Relaxed structures: amorphous Sn38In30Zn25W7 oxide

A learned potential made each cell by melting and quenching, and DFT then relaxed it at 0 K.

A cell of the glass, with its volume free (In12O64Sn14W3Zn9), relaxed in r2SCAN+rVV10:
102
Lattice="11.01 0 0 0 11.01 0 0 0 11.01" pbc="T T T"
In 3.504 2.257 0.048
Sn 9.092 3.769 0.197
O 5.173 4.076 0.156
Sn 3.676 5.715 0.338
Zn 9.697 9.512 0.306
In 6.735 10.916 0.456
O 7.577 2.495 0.552
O 0.01 10.854 0.554
O 5.171 1.17 0.707
O 1.545 2.28 0.81
Zn 8.696 6.753 0.791
In 5.656 7.984 1.141
O 3.718 9.056 1.186
O 10.004 2.592 1.591
Sn 6.001 2.873 1.673
O 10.226 8.083 1.694
O 8.38 10.499 1.746
In 0.806 4.255 1.76
O 8.968 5.109 1.846
O 2.675 5.131 2.021
O 4.74 6.43 1.952
In 0.367 1.061 2.181
O 4.099 3.029 2.314
O 5.893 9.676 2.415
Zn 8.65 1.461 2.511
O 7.555 7.313 2.484
O 0.473 6.113 2.92
O 6.349 4.494 3.022
In 3.844 10.042 2.95
O 6.883 1.785 3.126
O 1.976 0.193 3.177
Sn 4.343 4.967 3.251
Sn 7.63 9.274 3.273
O 0.918 2.969 3.429
W 10.735 7.673 3.376
Sn 8.114 5.418 3.581
O 1.062 8.729 3.85
O 4.404 0.802 3.917
In 2.836 2.165 3.898
O 10.005 1.065 4.038
O 9.396 8.998 4.053
O 3.56 3.907 4.729
O 9.008 3.866 4.663
O 9.758 6.569 4.723
O 7.376 10.711 4.731
Sn 6.055 1.133 4.871
O 4.718 6.275 4.887
O 3.346 9.484 4.9
O 6.528 8.31 4.958
Sn 10.771 2.654 5.104
Sn 1.595 10.478 5.104
Zn 9.215 10.684 5.332
O 7.263 5.677 5.479
O 1.5 1.461 5.57
O 6.435 2.896 5.769
Zn 2.574 5.102 5.766
O 0.619 4.259 6.019
O 1.713 6.791 5.956
W 5.998 7.013 5.982
O 10.875 10.047 5.977
Zn 2.982 8.188 6.291
Sn 8.012 3.969 6.482
Sn 10.885 6.137 6.483
O 4.818 1.086 6.651
O 9.396 2.434 6.868
O 4.63 7.626 7.109
O 2.114 9.905 7.176
O 8.393 10.824 7.2
O 3.765 4.444 7.291
Sn 5.262 2.91 7.5
O 9.317 5.178 7.489
O 10.261 7.72 7.58
O 7.05 7.299 7.652
O 6.508 4.45 7.89
Sn 0.166 9.514 7.867
In 3.492 0.28 8.133
Zn 10.482 3.671 8.234
O 7.036 1.909 8.365
O 0.855 5.47 8.372
W 8.598 1.001 8.501
O 1.068 2.56 8.481
Sn 2.327 4.026 8.541
O 10.508 0.249 8.58
Zn 8.658 6.784 8.689
O 3.931 2.315 8.889
In 5.677 8.221 8.969
O 4.267 9.65 9.141
O 9.593 2.504 9.597
O 0.828 8.832 9.589
Zn 6.314 4.941 9.83
O 8.24 0.037 9.969
O 2.476 0.39 10.012
In 0.541 1.289 10.126
In 0.408 6.746 10.073
O 8.143 5.325 10.246
O 5.205 6.615 10.248
O 9.446 7.715 10.283
O 2.672 4.245 10.432
In 2.636 9.293 10.504
O 2.376 7.082 10.689
O 6.708 8.953 10.684
O 10.857 4.868 10.998

A cell of the glass, with its volume free (In12O64Sn15W2Zn10), relaxed in r2SCAN+rVV10:
103
Lattice="11.0527 0 0 0 11.0527 0 0 0 11.0527" pbc="T T T"
O 8.924 3.738 0.248
O 7.987 8.631 0.321
In 3.069 10.497 0.315
O 5.43 2.773 0.472
O 9.305 6.328 0.619
O 1.032 4.263 0.662
O 6.282 5.337 0.846
O 0.024 9.11 0.779
Zn 7.588 10.448 0.793
Zn 7.196 3.588 1.021
O 3.695 5.797 0.955
O 9.208 0.525 1.162
In 1.593 2.324 1.197
Zn 11.033 10.972 1.203
O 2.92 8.543 1.422
Sn 7.574 7.094 1.517
O 4.692 10.994 1.606
O 1.807 0.34 1.687
In 10.299 4.763 1.694
Zn 2.26 5.138 2.189
In 1.018 8.009 2.152
O 5.773 7.899 2.255
In 4.985 1.931 2.434
O 10.89 2.75 2.412
O 7.292 2.41 2.57
O 3.094 3.014 2.641
In 5.131 5.918 2.707
O 0.624 6.098 2.653
O 7.165 10.341 2.698
Zn 8.665 1.009 2.95
O 8.857 7.77 3.107
Sn 5.166 9.773 3.128
O 7.281 5.744 3.153
O 5.399 3.797 3.617
O 9.479 4.586 3.72
O 3.401 5.699 3.775
O 0.916 9.072 3.935
O 9.559 10.563 3.994
O 5.249 0.645 4.138
Sn 7.445 3.556 4.227
Sn 8.077 9.297 4.194
Sn 10.826 3.03 4.375
O 3.512 9.192 4.358
Sn 3.583 3.858 4.632
Sn 8.772 6.325 4.626
O 8.997 2.093 4.69
O 6.164 9.02 4.707
O 0.624 1.235 4.818
O 1.546 4.048 4.835
W 2.002 9.06 5.357
O 7.604 5.01 5.629
Sn 10.247 0.164 5.759
O 10.381 6.701 5.775
O 8.206 7.985 5.761
O 3.576 2.192 5.889
O 6.485 2.78 5.875
Sn 5.335 1.15 6.09
O 2.169 7.408 6.12
O 10.478 3.826 6.246
O 4.542 4.746 6.243
In 0.827 5.465 6.208
Zn 1.928 1.326 6.27
O 0.07 9.473 6.308
Zn 5.756 8.922 6.503
O 2.32 10.453 6.494
O 8.49 10.698 6.579
O 4.804 10.531 6.895
Sn 6.415 4.366 7.221
In 9.708 8.249 7.215
In 3.742 6.296 7.325
O 0.11 1.273 7.39
O 6.105 6.348 7.581
O 2.017 5.213 7.85
O 4.486 8.184 7.808
O 6.453 1.226 7.862
Sn 9.859 2.912 7.85
O 8.235 4.094 8.154
O 7.023 8.976 8.312
Zn 3.57 10.078 8.341
Sn 7.87 10.951 8.512
O 9.85 6.991 8.842
O 9.101 1.5 9.033
O 5.616 3.707 8.997
O 9.666 9.836 8.971
Zn 10.946 0.283 9.133
W 6.029 7.603 9.063
O 10.762 4.115 9.173
O 4.31 6.228 9.465
O 3.725 0.522 9.671
In 5.435 1.614 9.682
In 8.956 5.279 9.747
Sn 1.507 4.764 9.783
O 7.213 6.525 9.849
O 2.579 9.165 9.765
O 3.04 3.562 10.191
O 6.944 0.223 10.266
O 1.422 6.647 10.402
In 9.86 8.245 10.488
O 5.166 8.334 10.482
O 0.373 1.323 10.652
Sn 4.729 4.568 10.651
Sn 3.197 7.503 10.766
Zn 9.557 1.963 10.972

A cell of the glass, with its volume free (In10O61Sn14W3Zn9), relaxed in r2SCAN+rVV10:
97
Lattice="10.7683 0 0 0 10.7683 0 0 0 10.7683" pbc="T T T"
O 3.705 4.185 0.197
O 10.665 9.308 0.223
O 9.553 6.853 0.319
Zn 7.768 6.749 0.359
O 7.833 10.568 0.601
O 1.314 6.455 0.656
O 6.538 5.33 0.938
O 4.131 6.768 0.933
Zn 7.683 3.668 0.992
O 3.541 1.198 1.063
Sn 9.778 0.049 1.29
W 6.186 9.679 1.474
O 6.256 2.438 1.552
Zn 2.651 5.351 1.608
Sn 10.709 7.737 1.644
O 6.862 8.023 1.648
O 4.432 9.476 1.642
O 0.796 0.855 1.923
Sn 4.299 2.871 1.854
In 0.052 3.003 1.977
O 9.16 4.392 2.034
Sn 2.42 10.466 1.972
O 9.117 1.643 2.294
O 1.686 8.543 2.316
O 2.082 3.585 2.533
In 5.587 6.408 2.5
O 9.611 9.215 2.608
O 4.507 4.622 2.883
O 6.492 10.522 2.996
In 7.262 1.626 3.299
O 9.908 6.908 3.444
O 2.187 6.04 3.486
O 4.708 7.857 3.657
O 4.871 2.083 3.825
O 2.899 10.166 3.845
In 8.786 5.106 3.982
O 0.051 3.815 4.176
In 2.715 8.015 4.185
O 7.48 3.42 4.301
O 6.602 5.986 4.34
W 1.694 4.551 4.444
W 9.255 8.438 4.549
O 7.493 8.594 4.515
In 5.359 4.069 4.673
In 3.999 0.573 5.047
O 9.923 10.021 5.143
O 2.954 3.577 5.305
O 7.661 1.013 5.434
Sn 5.728 7.761 5.354
O 1.956 0.932 5.797
O 5.248 9.732 5.788
O 1.185 5.549 5.858
O 1.646 8.312 5.921
O 3.915 6.901 6.045
O 9.472 7.432 5.96
Zn 0.96 10.09 6.088
O 8.88 4.73 6.183
Sn 7.992 2.853 6.251
O 6.194 4.072 6.542
Zn 6.3 0.245 6.723
O 4.381 1.635 6.844
Zn 9.026 0.07 6.894
O 6.698 7.392 7.042
Sn 2.345 2.208 7.217
Zn 10.648 4.991 7.225
O 9.409 1.993 7.378
Sn 2.425 7.136 7.422
O 10.622 10.176 7.667
O 6.9 1.937 7.813
In 7.549 5.668 7.832
O 0.793 3.258 7.948
Sn 5.245 3.053 8.066
O 3.373 3.696 8.164
O 7.434 10.225 8.255
O 4.225 9.77 8.388
O 1.281 5.813 8.522
In 5.89 8.639 8.553
O 9.301 4.833 8.794
O 1.666 8.441 8.814
O 2.2 0.98 8.893
O 3.894 6.841 8.999
O 6.166 4.521 9.056
Sn 9.977 2.753 9.2
Sn 0.77 10.202 9.367
Zn 2.083 4.176 9.551
O 6.616 7.034 9.626
Sn 7.15 0.913 9.703
O 5.228 1.811 9.703
Sn 3.883 0.321 9.839
O 10.298 0.923 10.114
Zn 10.677 5.7 10.075
O 8.199 2.551 10.198
Sn 5.07 5.672 10.238
O 5.726 10.201 10.43
In 2.695 7.8 10.536
O 0.39 3.696 10.633
O 2.465 9.908 10.761

A cell of the glass, with its volume free (In12O64Sn15W2Zn10), relaxed in r2SCAN+rVV10:
103
Lattice="10.919 0 0 0 10.919 0 0 0 10.919" pbc="T T T"
O 1.507 0.126 0.227
In 9.721 3.578 0.155
O 4.233 10.031 0.165
Sn 4.431 4.125 0.285
O 5.215 6.02 0.268
Sn 7.231 5.981 0.257
In 1.847 6.52 0.344
O 9.247 1.534 0.663
O 3.547 2.116 0.68
O 7.807 4.139 0.832
O 10.325 5.536 0.801
Sn 8.07 9.142 0.753
O 2.614 4.696 0.978
O 6.435 7.985 1.079
Zn 2.758 10.25 1.439
O 0.668 2.664 1.482
O 3.224 7.945 1.453
O 9.674 8.306 1.936
O 5.492 0.864 2.03
O 5.449 3.99 1.983
O 8.084 6.257 2.193
W 10.136 6.631 2.319
O 1.081 6.792 2.36
Sn 10.223 1.456 2.476
Zn 1.864 3.841 2.606
O 7.578 9.652 2.635
O 0 10.508 2.753
Zn 4.768 2.373 2.885
Sn 7.286 4.326 2.909
Zn 6.922 0.514 3.226
O 9.181 3.63 3.266
O 2.798 10.042 3.328
Sn 2.825 7.896 3.415
In 6.683 7.778 3.461
O 8.693 0.964 3.742
O 3.363 3.236 3.78
O 6.312 5.781 4.048
O 9.989 6.265 4.039
In 9.369 9.867 4.069
O 0.337 1.855 4.188
O 6.295 3.102 4.229
O 4.756 8.459 4.199
O 1.005 4.294 4.318
Zn 1.196 10.831 4.375
O 3.301 6.202 4.492
O 1.277 8.089 4.688
O 8.341 8.211 4.662
In 4.311 10.549 4.843
In 4.75 4.618 4.916
O 6.211 0.334 5.138
Sn 10.181 3.428 5.061
In 1.299 6.042 5.421
In 2.26 2.71 5.532
O 2.63 0.614 5.699
O 10.693 10.197 5.724
Zn 6.946 2.043 5.755
In 8.989 6.951 6.11
Zn 4.005 7.758 6.058
O 8.672 2.919 6.316
O 10.363 5.171 6.326
O 4.158 3.095 6.353
O 0.432 2.484 6.665
Zn 0.848 8.754 6.66
O 7.555 5.594 6.777
O 4.316 9.578 6.764
O 2.125 4.669 6.923
O 2.246 7.369 6.975
O 7.22 8.282 7.029
Zn 0.13 0.616 7.08
O 4.704 6.207 7.094
O 6.392 2.866 7.493
O 10.203 7.756 7.651
In 6.147 9.941 7.738
Zn 3.115 0.013 7.767
Sn 7.946 3.986 7.954
In 0.425 4.073 8.031
Sn 6.393 6.785 7.989
O 1.386 10.119 7.993
O 7.802 0.233 8.218
Sn 4.566 2.666 8.296
Sn 2.95 5.979 8.253
O 4.959 0.554 8.716
O 2.701 1.849 8.772
O 10.318 0.671 8.951
O 9.501 4.901 9.013
O 3.829 4.398 9.228
O 5.797 8.298 9.237
O 6.846 5.29 9.26
O 1.104 5.743 9.266
O 8.424 2.579 9.423
Sn 10.208 6.783 9.387
W 8.65 0.772 9.699
O 0.375 3.06 9.813
O 3.202 7.283 9.788
In 0.501 9.852 9.826
O 5.581 2.71 10.177
O 8.465 7.376 10.362
O 9.397 9.991 10.494
O 0.412 7.944 10.569
Sn 1.794 2.034 10.655
O 7.126 10.859 10.755
Sn 5.244 0.834 10.908
Sn 4.685 8.057 10.897

A cell of the glass, with its volume free (In10O61Sn14W3Zn9), relaxed in r2SCAN+rVV10:
97
Lattice="10.7753 0 0 0 10.7753 0 0 0 10.7753" pbc="T T T"
O 7.176 4.5 0.05
Zn 1.417 3.584 0.12
O 9.792 8.583 0.068
O 5.476 9.453 0.059
O 3.696 7.503 0.204
O 10.253 3.249 0.322
W 3.497 1.658 0.453
O 3.698 3.565 0.628
O 9.174 6.133 0.82
O 8.215 1.098 0.937
Sn 10.306 1.201 1.004
O 6.619 6.975 0.977
O 1.649 1.721 1.197
In 2.667 5.982 1.325
O 1.131 7.445 1.348
W 10.132 7.573 1.48
Sn 5.041 8.176 1.564
Sn 7.368 5.316 1.965
O 0.327 10.241 1.965
O 4.084 1.172 2.107
O 1.542 4.385 2.059
Zn 10.392 4.343 2.213
Zn 7.993 2.214 2.535
O 5.789 4.25 2.618
O 4.226 6.529 2.61
O 8.614 4.021 2.743
O 9.152 8.522 2.74
In 2.225 10.745 2.682
O 3.512 9.137 2.818
O 9.909 1.693 2.919
O 10.389 6.229 3.057
Zn 4.828 2.582 3.301
O 6.009 8.737 3.27
O 6.473 1.654 3.528
Zn 2.004 3.361 3.731
O 7.049 6.287 3.805
In 10.008 10.525 3.793
O 2.185 1.451 4.104
Sn 5.072 5.391 4.166
Sn 7.743 8.187 4.193
O 8.062 10.177 4.297
O 3.808 3.835 4.376
Sn 4.429 8.693 4.564
O 0.446 4.013 4.798
Sn 10.57 6.02 4.973
O 0.77 9.706 4.963
Sn 6.93 0.773 5.19
O 4.255 6.851 5.305
O 5.155 10.543 5.265
O 9.183 7.49 5.435
Zn 1.152 0.857 5.571
O 10.002 1.135 5.596
Sn 9.717 3.064 5.843
O 9.13 4.934 5.86
O 3.099 9.295 5.922
O 7.636 2.568 5.984
O 6.617 8.082 5.995
O 5.922 4.996 6.186
O 1.118 6.814 6.215
In 7.73 6.23 6.579
Sn 1.251 8.769 6.731
Sn 3.992 0.105 6.888
O 7.542 10.719 6.871
O 4.936 1.961 6.991
O 2.317 1.232 7.098
Zn 4.6 6.16 7.242
O 2.122 4.677 7.318
Sn 6.456 3.323 7.507
O 10.713 10.04 7.714
O 10.056 2.659 7.793
In 3.267 3.081 7.822
Sn 6.936 9.016 7.789
In 9.117 0.766 8.024
O 3.16 6.975 8.23
O 5.167 9.962 8.22
O 7.659 4.868 8.258
O 8.33 7.521 8.283
O 2.602 9.63 8.278
W 1.379 5.937 8.445
O 0.725 7.703 8.525
O 4.926 4.177 8.599
O 5.731 7.44 8.637
O 10.516 5.24 8.665
O 7.539 2.163 8.888
In 1.455 0.425 9.045
Zn 9.816 8.707 8.962
O 8.019 9.979 9.218
Sn 4.041 8.557 9.333
In 9.072 3.692 9.428
O 2.358 2.334 9.55
In 7.249 6.428 9.806
O 10.403 0.675 9.875
O 1.925 5.383 10.104
In 6.795 0.371 10.432
O 5.183 1.703 10.37
Zn 5.425 3.775 10.494
O 3.036 10.765 10.569

A cell of the glass, with its volume free (In12O64Sn14W3Zn9), relaxed in r2SCAN+rVV10:
102
Lattice="10.8628 0 0 0 10.8628 0 0 0 10.8628" pbc="T T T"
O 4.956 4.466 0.038
O 7.528 7.547 0.137
Sn 2.163 10.543 0.122
O 6.456 2.073 0.208
Sn 0.884 7.186 0.234
Zn 6.331 6.004 0.281
Zn 4.265 8.178 0.272
In 9.805 9.976 0.354
O 10.009 6.034 0.479
O 3.604 1.106 0.71
O 1.925 3.148 0.66
O 5.344 9.649 1.225
O 0.6 0.04 1.318
In 0.098 4.066 1.323
Zn 3.447 5.617 1.531
O 10.581 8.345 1.542
Zn 7.052 8.814 1.555
O 2.598 8.965 1.559
O 8.172 10.474 1.632
In 5.835 3.384 1.813
O 1.466 5.88 1.807
Zn 9.092 6.824 1.973
O 4.92 6.918 2.088
In 2.826 2.342 2.4
O 6.285 1.448 2.57
O 4.024 4.106 2.602
O 9.302 1.943 2.798
O 7.068 4.726 2.75
O 9.832 5.108 2.863
O 7.683 7.624 2.905
Sn 1.073 9.426 2.925
W 7.885 0.826 3.017
In 4.331 8.877 3.072
O 2.153 0.478 3.211
O 1.056 3.409 3.203
Sn 0.719 5.713 3.752
Sn 6.316 6.385 3.769
O 10.514 10.441 3.937
O 0.467 7.735 4.004
In 0.39 1.55 4.084
O 5.103 10.519 4.154
O 3.736 2.226 4.314
In 8.608 4.126 4.307
O 7.822 10.439 4.307
O 2.639 9.156 4.442
O 7.497 2.196 4.625
O 2.488 5.973 4.63
O 5.453 7.989 4.644
In 3.631 4.173 4.941
Sn 3.368 0.357 4.989
O 5.312 5.256 5.135
O 7.808 5.919 5.143
O 10.052 2.763 5.347
O 10.527 5.252 5.413
In 9.591 9.489 5.456
O 1.635 0.997 5.762
In 1.902 7.675 5.833
Sn 6.193 9.541 5.753
O 7.975 8.568 6.195
O 1.894 3.905 6.27
W 6.891 2.228 6.406
O 5.203 2.582 6.407
Zn 9.037 6.7 6.395
O 10.649 7.812 6.521
W 0.169 3.737 6.63
O 7.733 3.827 6.588
O 4.375 10.446 6.583
O 7.183 0.345 6.654
Zn 6.496 5.406 6.694
O 10.118 10.451 7.341
Zn 1.092 0.475 7.484
O 3.184 7.058 7.523
O 5.834 8.481 7.545
O 1.763 9.356 7.462
O 0.15 2.294 7.75
O 10.161 4.791 7.806
In 3.828 9.046 7.994
O 5.429 4.789 8.199
O 8.117 6.511 8.231
O 7.332 2.133 8.344
Sn 10.85 8.678 8.322
In 8.321 0.175 8.498
O 2.596 4.293 8.921
Sn 3.843 5.825 8.968
Sn 7.103 8.104 9.077
O 4.664 1.915 9.238
O 0.159 6.842 9.207
O 9.036 9.004 9.289
O 1.705 1.065 9.468
Sn 6.212 3.38 9.492
Sn 9.345 5.408 9.538
O 6.679 10.166 9.597
Zn 10.705 2.055 9.658
O 5.258 7.152 9.752
Sn 2.943 2.648 9.907
O 3.802 9.866 9.931
O 9.449 0.763 10.086
O 0.911 9.144 10.129
O 10.247 3.723 10.322
O 7.579 4.671 10.261
O 2.857 6.727 10.636
Sn 5.36 0.369 10.676
